Relaxed surfaces of SnInV6 (Pm-3)

Miller indices refer to the conventional cell with roughly a = 4.9 Å. A slab's termination, or an adsorbate's site, needn't be the most stable one. Unless it was free, the lattice is the bulk crystal's, which may come from another functional.

A (100) slab (6 In, 6 Sn and 36 V atoms), relaxed in PBEsol with the first 18 atoms held:
48
Lattice="6.9336 0 0 0 6.9336 0 0 0 29.2684" pbc="T T F"
V 1.733 1.733 12.183
V 5.2 5.2 12.183
Sn 0 0 13.399
V 4.34 0.874 13.399
V 6.06 2.593 13.399
Sn 3.467 3.467 13.399
V 0.874 4.34 13.399
V 2.593 6.06 13.399
V 1.733 1.733 14.614
V 5.2 5.2 14.614
In 3.467 0 15.85
V 6.074 0.86 15.85
V 4.327 2.607 15.85
In 0 3.467 15.85
V 2.607 4.327 15.85
V 0.86 6.074 15.85
V 1.733 1.733 17.086
V 5.2 5.2 17.086
V 1.733 1.733 7.654
Sn 3.639 3.639 8.152
Sn 6.761 6.761 8.152
V 4.281 0.981 8.72
V 6.12 2.485 8.72
V 0.981 4.281 8.72
V 2.485 6.12 8.72
V 1.733 1.733 9.632
V 5.2 5.2 9.744
V 6.042 0.865 10.844
V 4.358 2.602 10.844
V 2.602 4.358 10.844
V 0.865 6.042 10.844
In 6.929 3.472 11.039
In 3.472 6.929 11.039
Sn 3.471 3.471 18.214
Sn 6.929 6.929 18.214
V 4.325 0.894 18.426
V 6.076 2.573 18.426
V 0.894 4.325 18.426
V 2.573 6.076 18.426
V 1.733 1.733 19.426
V 5.2 5.2 19.648
V 5.94 0.765 20.547
V 4.46 2.702 20.547
V 2.702 4.46 20.547
V 0.765 5.94 20.547
In 3.282 0.185 21.122
In 0.185 3.282 21.122
V 5.2 5.2 21.682

A (100) slab (3 In, 3 Sn and 18 V atoms), relaxed in PBEsol with the first 8 atoms held:
24
Lattice="4.9028 0 0 0 4.9028 0 0 0 28.0525" pbc="T T F"
Sn 0 0 12.183
V 2.451 1.216 12.183
V 2.451 3.687 12.183
V 0 2.451 13.399
V 1.216 0 14.634
V 3.687 0 14.634
In 2.451 2.451 14.634
V 0 2.451 15.87
Sn 0 0 6.963
V 2.451 1.032 7.526
V 2.451 3.871 7.526
V 0 2.451 8.431
V 1.176 0 9.639
V 3.727 0 9.639
In 2.451 2.451 9.789
V 0 2.451 10.926
Sn 0 0 17.048
V 2.451 1.248 17.122
V 2.451 3.655 17.122
V 0 2.451 18.433
V 1.108 0 19.502
V 3.794 0 19.502
In 2.451 2.451 19.721
V 0 2.451 20.605

A (211) slab (6 In, 6 Sn and 36 V atoms), relaxed in PBEsol:
48
Lattice="6.9336 0 0 0 8.4919 0 0 0 25.5766" pbc="T T F"
In 3.491 1.193 7.455
Sn 3.45 5.414 7.467
V 0.726 1.775 7.58
V 6.177 6.053 7.597
V 5.205 3.317 7.971
V 1.75 7.512 7.966
V 6.237 0.736 8.31
V 0.671 4.969 8.289
V 2.6 3.36 9.097
V 4.293 7.602 9.081
V 1.758 0.704 9.69
V 5.184 4.927 9.7
V 4.313 2.087 10.047
Sn 0.036 2.855 9.974
In 6.894 7.111 9.966
V 2.627 6.331 10.053
V 6.111 0.732 11.477
V 0.808 4.97 11.466
In 3.411 4.164 11.618
Sn 3.519 8.412 11.616
V 1.766 2.006 11.881
V 5.167 6.269 11.891
V 6.034 3.577 12.39
V 0.905 7.824 12.387
V 4.366 2.084 13.187
V 2.562 6.33 13.189
V 1.701 3.655 13.695
V 5.233 7.884 13.685
In 0.056 1.497 13.959
Sn 6.881 5.741 13.96
V 2.659 0.691 14.11
V 4.29 4.929 14.1
V 6.088 3.575 15.53
V 0.84 7.822 15.524
Sn 3.431 2.807 15.603
In 3.506 7.042 15.611
V 5.217 0.734 15.876
V 1.708 4.957 15.886
V 0.867 2.301 16.479
V 6.107 6.552 16.495
V 2.796 0.692 17.287
V 4.163 4.925 17.267
V 5.195 2.344 17.606
V 1.716 6.641 17.611
V 2.741 3.886 17.997
V 4.223 8.1 17.979
Sn 0.017 0.247 18.11
In 6.909 4.469 18.121

A (210) slab (10 In, 10 Sn and 60 V atoms), relaxed in PBEsol with the first 22 atoms held:
80
Lattice="4.9028 0 0 0 21.9259 0 0 0 25.523" pbc="T T F"
V 0 8.762 11.121
V 0 19.725 11.121
Sn 0 2.193 11.665
Sn 0 13.156 11.665
V 0 6.587 12.209
V 0 17.55 12.209
V 1.216 0 12.761
V 3.687 0 12.761
V 2.451 2.736 12.753
In 2.451 5.481 12.761
V 2.451 8.227 12.77
V 1.216 10.963 12.761
V 3.687 10.963 12.761
V 2.451 13.699 12.753
In 2.451 16.444 12.761
V 2.451 19.19 12.77
V 0 4.376 13.314
V 0 15.339 13.314
Sn 0 8.77 13.858
Sn 0 19.733 13.858
V 0 2.201 14.402
V 0 13.164 14.402
Sn 0 21.812 7.212
In 2.451 14.043 7.915
In 2.451 3.068 8.025
V 0 4.27 8.272
V 0 15.198 8.272
V 2.451 0.303 8.364
V 1.459 8.848 8.485
V 3.444 8.848 8.485
V 2.451 11.338 8.494
V 1.421 19.77 8.46
V 3.481 19.77 8.46
V 2.451 5.802 8.626
V 2.451 16.749 8.612
V 0 2.123 8.941
V 0 13.129 8.946
Sn 0 6.676 9.399
Sn 0 17.614 9.407
V 0 10.985 9.844
V 0 0.03 9.988
V 1.247 4.36 10.426
V 3.656 4.36 10.426
V 2.451 12.631 10.441
V 1.271 15.31 10.413
V 3.632 15.31 10.413
V 2.451 1.646 10.504
V 2.451 7.15 10.517
V 2.451 18.089 10.529
In 2.451 9.912 10.701
In 2.451 20.86 10.669
In 2.451 1.051 14.822
In 2.451 12.029 14.854
V 2.451 3.813 15.006
V 2.451 9.317 15.019
V 2.451 14.799 14.994
V 1.247 6.603 15.097
V 3.656 6.603 15.097
V 1.271 17.579 15.11
V 3.632 17.579 15.11
V 2.451 20.258 15.082
V 0 10.933 15.535
V 0 21.904 15.679
Sn 0 4.287 16.124
Sn 0 15.275 16.116
V 0 8.84 16.582
V 0 19.76 16.577
V 2.451 5.161 16.897
V 2.451 16.139 16.911
V 1.459 2.115 17.038
V 3.444 2.115 17.038
V 2.451 21.551 17.029
V 1.421 13.119 17.063
V 3.481 13.119 17.063
V 2.451 10.66 17.159
V 0 6.693 17.251
V 0 17.691 17.251
In 2.451 7.895 17.498
In 2.451 18.846 17.608
Sn 0 11.077 18.311

A (201) slab (10 In, 10 Sn and 60 V atoms), relaxed in PBEsol with the first 22 atoms held:
80
Lattice="4.9028 0 0 0 21.9259 0 0 0 25.523" pbc="T T F"
V 2.451 3.28 11.113
V 2.451 14.243 11.113
In 2.451 9.867 11.665
In 2.451 20.83 11.665
V 2.451 5.49 12.218
V 2.451 16.453 12.218
V 1.216 1.096 12.761
V 3.687 1.096 12.761
V 0 3.841 12.753
Sn 0 6.578 12.761
V 0 9.314 12.77
V 1.216 12.059 12.761
V 3.687 12.059 12.761
V 0 14.804 12.753
Sn 0 17.541 12.761
V 0 20.277 12.77
V 2.451 7.665 13.305
V 2.451 18.628 13.305
In 2.451 3.289 13.858
In 2.451 14.252 13.858
V 2.451 9.875 14.41
V 2.451 20.838 14.41
In 2.451 1.178 7.153
Sn 0 8.975 7.949
Sn 0 19.928 8.015
V 2.451 18.756 8.24
V 2.451 7.829 8.258
V 0 0.71 8.473
V 1.081 3.204 8.495
V 3.822 3.204 8.495
V 0 11.678 8.511
V 1.018 14.151 8.513
V 3.885 14.151 8.513
V 0 6.305 8.614
V 0 17.258 8.615
V 2.451 9.877 8.941
V 2.451 20.843 8.927
In 2.451 5.406 9.387
In 2.451 16.348 9.373
V 2.451 12.068 9.847
V 2.451 1.087 9.94
V 1.166 7.711 10.415
V 3.736 7.711 10.415
V 0 10.402 10.45
V 1.17 18.654 10.428
V 3.733 18.654 10.428
V 0 4.925 10.523
V 0 15.863 10.515
V 0 21.371 10.487
Sn 0 2.166 10.684
Sn 0 13.107 10.708
Sn 0 0.049 14.815
Sn 0 10.989 14.839
V 0 8.231 15
V 0 13.711 15.036
V 0 19.219 15.008
V 0 2.754 15.073
V 1.166 5.445 15.108
V 3.736 5.445 15.108
V 1.17 16.427 15.095
V 3.733 16.427 15.095
V 2.451 12.069 15.583
V 2.451 1.087 15.676
In 2.451 7.749 16.136
In 2.451 18.733 16.15
V 2.451 3.279 16.582
V 2.451 14.238 16.596
V 0 6.85 16.909
V 0 17.824 16.908
V 0 1.478 17.012
V 1.081 9.952 17.028
V 3.822 9.952 17.028
V 0 12.446 17.05
V 1.018 20.931 17.01
V 3.885 20.931 17.01
V 2.451 5.326 17.265
V 2.451 16.325 17.283
Sn 0 15.153 17.508
Sn 0 4.181 17.574
In 2.451 11.977 18.37
